Relaxed surfaces of Sc3AgCu2Se6 (C2/m)

Miller indices refer to the conventional cell with roughly a = 20.4 Å, b = 3.9 Å, c = 6.5 Å, beta = 90.3°. A slab's termination, or an adsorbate's site, needn't be the most stable one. Unless it was free, the lattice is the bulk crystal's, which may come from another functional.

A (001) slab (4 Ag, 8 Cu, 12 Sc and 24 Se atoms), relaxed in r2SCAN:
48
Lattice="7.8 0 0 1.95 10.1345 0 0 0 27.8731" pbc="T T F"
Ag 1.949 10.089 7.787
Cu 3.892 4.679 8.898
Cu 7.808 4.688 8.894
Se 3.896 2.372 9.079
Se 7.803 2.372 9.085
Se 1.951 5.93 9.066
Se 5.849 5.905 9.083
Se 3.943 9.132 9.162
Se 7.756 9.129 9.163
Sc 3.901 0.178 10.63
Sc 5.834 3.434 10.638
Sc 7.799 0.105 10.74
Sc 1.965 3.434 10.653
Sc 3.896 7.004 10.756
Sc 7.805 6.999 10.759
Se 1.95 1.301 12.186
Se 5.849 1.303 12.183
Se 3.904 4.644 12.244
Se 7.795 4.629 12.241
Se 5.851 8.075 12.239
Se 1.95 8.05 12.291
Cu 1.942 5.809 13.177
Cu 5.858 5.851 13.173
Ag 3.904 0.204 13.915
Ag 7.796 0.241 13.958
Cu 7.792 4.728 14.7
Cu 3.908 4.77 14.697
Se 3.9 2.529 15.582
Se 7.799 2.505 15.634
Se 1.946 5.935 15.629
Se 5.855 5.95 15.632
Se 3.9 9.279 15.687
Se 7.801 9.277 15.69
Sc 3.901 0.34 17.133
Sc 1.954 3.575 17.117
Sc 5.845 3.58 17.114
Sc 7.799 0.268 17.243
Sc 3.885 7.146 17.221
Sc 7.816 7.145 17.235
Se 1.907 1.448 18.711
Se 5.894 1.45 18.71
Se 3.899 4.65 18.808
Se 7.801 4.675 18.79
Se 1.954 8.207 18.794
Se 5.847 8.208 18.788
Cu 1.958 5.901 18.975
Cu 5.842 5.891 18.979
Ag 3.901 0.49 20.086

A (001) slab (2 Ag, 4 Cu, 6 Sc and 12 Se atoms), relaxed in r2SCAN with the first 9 atoms held:
24
Lattice="3.9 0 0 1.95 10.1345 0 0 0 27.1321" pbc="T T F"
Se 1.95 1.299 12.205
Se 3.9 4.642 12.225
Se 1.95 8.041 12.25
Cu 1.95 5.822 13.196
Ag 3.9 0.223 13.937
Cu 3.9 4.758 14.678
Se 3.9 2.538 15.623
Se 1.95 5.937 15.648
Se 3.9 9.281 15.668
Ag 3.9 0.05 7.766
Cu 3.9 4.687 8.894
Se 1.95 5.921 9.038
Se 3.9 2.374 9.084
Se 3.9 9.103 9.143
Sc 1.95 3.462 10.675
Sc 3.9 0.155 10.784
Sc 3.9 6.943 10.783
Sc 1.95 3.528 17.19
Sc 3.9 0.339 17.275
Sc 3.9 7.19 17.26
Se 1.95 1.424 18.695
Se 3.9 4.699 18.794
Se 1.95 8.228 18.783
Cu 1.95 5.925 19.009

A (31-2) slab (5 Ag, 10 Cu, 15 Sc and 30 Se atoms), relaxed in r2SCAN:
60
Lattice="10.1458 0 0 -4.6456 10.74 0 0 0 24.9835" pbc="T T F"
Se 0.481 8.707 6.992
Se 0.52 0.243 7.414
Se 3.893 1.674 7.439
Se -0.942 3.813 7.404
Se -2.711 7.308 7.432
Sc -1.769 9.846 7.813
Sc -0.126 6.351 7.927
Sc 1.434 2.667 7.969
Cu 7.356 5.059 8.02
Se 2.397 5.261 8.004
Cu 4.173 3.689 8.62
Ag 1.49 10.298 8.597
Se 4.456 8.207 9.736
Se 7.666 1.084 9.849
Se 6.026 4.542 9.867
Cu 3.894 5.9 9.854
Ag 3.926 1.251 9.975
Sc 6.9 7.198 10.017
Sc 5.463 10.687 9.967
Sc -1.513 3.514 10.16
Cu 1.574 4.864 10.265
Se -2.158 9.626 10.389
Se 0.95 2.504 10.531
Se -0.591 6.148 10.502
Se 3.1 5.395 12.19
Cu 1.04 6.707 12.238
Se 1.485 9.06 12.162
Se 4.705 1.951 12.311
Sc 3.92 7.996 12.329
Ag 2.075 0.827 12.492
Sc 7.148 0.827 12.492
Sc 5.73 4.399 12.654
Cu -1.536 5.688 12.745
Se 4.945 10.444 12.673
Se 8.164 3.335 12.822
Se 6.549 6.999 12.793
Se 0.094 6.247 14.481
Se -1.446 9.891 14.453
Se 1.662 2.768 14.594
Cu -2.07 7.53 14.718
Sc 1.016 8.88 14.823
Ag 0.223 0.404 15.008
Sc 4.187 1.707 15.016
Sc 2.749 5.196 14.967
Se 6.629 0.571 15.134
Cu 5.755 6.495 15.129
Se 3.624 7.853 15.116
Se 5.193 4.188 15.247
Ag 8.16 2.097 16.386
Cu 5.477 8.706 16.363
Se -2.893 7.134 16.979
Cu 2.293 7.336 16.963
Sc -1.931 9.727 17.014
Sc -0.371 6.044 17.056
Sc 1.272 2.548 17.17
Se -4.39 10.721 17.544
Se 3.63 1.412 17.57
Se 2.215 5.087 17.552
Se 0.445 8.582 17.58
Se -0.977 3.688 17.992

A (301) slab (5 Ag, 10 Cu, 15 Sc and 30 Se atoms), relaxed in r2SCAN:
60
Lattice="3.9 0 0 0 28.421 0 0 0 24.8642" pbc="T T F"
Se 0 0.046 7.151
Se 0 10.201 7.324
Se 0 3.641 7.532
Se 0 19.042 7.739
Sc 1.95 1.908 7.818
Se 0 13.834 7.837
Cu 1.95 27.418 7.896
Sc 1.95 11.868 7.98
Se 0 22.696 8.047
Sc 1.95 20.862 8.145
Cu 1.95 14.798 8.667
Ag 0 5.83 8.806
Se 1.95 7.461 9.496
Sc 0 9.322 9.791
Se 1.95 26.07 9.766
Cu 0 3.163 9.916
Ag 1.95 23.287 9.909
Se 1.95 16.696 10.113
Cu 0 15.128 10.161
Sc 0 27.876 10.164
Sc 0 18.658 10.266
Se 1.95 1.488 10.37
Se 1.95 11.132 10.427
Se 1.95 20.425 10.771
Se 0 4.825 11.739
Cu 1.95 3.363 11.926
Sc 1.95 6.819 12.143
Se 0 23.708 12.14
Se 0 14.166 12.344
Ag 0 11.374 12.432
Sc 1.95 25.584 12.432
Se 0 8.582 12.52
Sc 1.95 15.928 12.722
Se 0 27.46 12.724
Cu 1.95 19.385 12.938
Se 0 17.923 13.126
Se 1.95 2.322 14.094
Se 1.95 11.616 14.437
Se 1.95 21.26 14.495
Sc 0 4.089 14.598
Cu 0 7.619 14.703
Sc 0 23.293 14.7
Se 1.95 6.051 14.752
Cu 0 19.584 14.948
Ag 1.95 27.882 14.955
Sc 0 13.425 15.073
Se 1.95 25.098 15.098
Se 1.95 15.286 15.368
Ag 0 16.917 16.058
Cu 1.95 7.949 16.197
Sc 1.95 1.886 16.719
Se 0 0.051 16.817
Sc 1.95 10.879 16.884
Se 0 8.913 17.028
Sc 1.95 20.84 17.047
Cu 1.95 23.75 16.968
Se 0 3.705 17.125
Se 0 19.107 17.333
Se 0 12.547 17.54
Se 0 22.702 17.714

A (201) slab (4 Ag, 8 Cu, 12 Sc and 24 Se atoms), relaxed in r2SCAN:
48
Lattice="7.8 0 0 1.95 12.1578 0 0 0 25.7141" pbc="T T F"
Ag 7.798 2.282 7.634
Se 7.799 4.922 7.636
Se 3.9 4.892 7.658
Sc 1.983 6.438 8.591
Sc 5.816 6.44 8.592
Se 3.899 8.43 8.739
Se 7.799 8.385 8.711
Se 1.951 1.801 9.406
Se 5.848 1.8 9.408
Cu 1.922 9.278 9.672
Cu 5.877 9.289 9.664
Sc 3.9 3.553 9.95
Sc 7.799 3.612 10.153
Se 1.968 5.349 10.884
Se 5.831 5.349 10.884
Cu 3.903 9.577 11.124
Cu 7.796 9.591 11.195
Se 1.949 11.105 11.252
Se 5.85 11.109 11.252
Sc 1.939 0.824 11.886
Sc 5.861 0.827 11.892
Se 3.898 2.507 12.554
Se 7.801 2.525 12.628
Ag 7.801 5.446 12.837
Ag 3.899 5.313 12.877
Se 3.899 8.234 13.086
Se 7.802 8.252 13.16
Sc 1.961 9.935 13.828
Sc 5.839 9.932 13.822
Cu 3.904 1.168 14.519
Se 3.901 11.812 14.462
Se 7.8 11.808 14.462
Cu 7.797 1.182 14.59
Se 1.932 5.41 14.83
Se 5.869 5.41 14.83
Sc 3.901 7.146 15.561
Sc 7.8 7.205 15.764
Cu 1.978 1.481 16.042
Cu 5.823 1.47 16.05
Se 1.949 8.958 16.308
Se 5.852 8.958 16.306
Se 7.801 2.328 16.975
Se 3.901 2.374 17.003
Sc 1.917 4.32 17.123
Sc 5.884 4.319 17.122
Se 3.901 5.837 18.078
Se 7.8 5.867 18.056
Ag 3.902 8.477 18.08
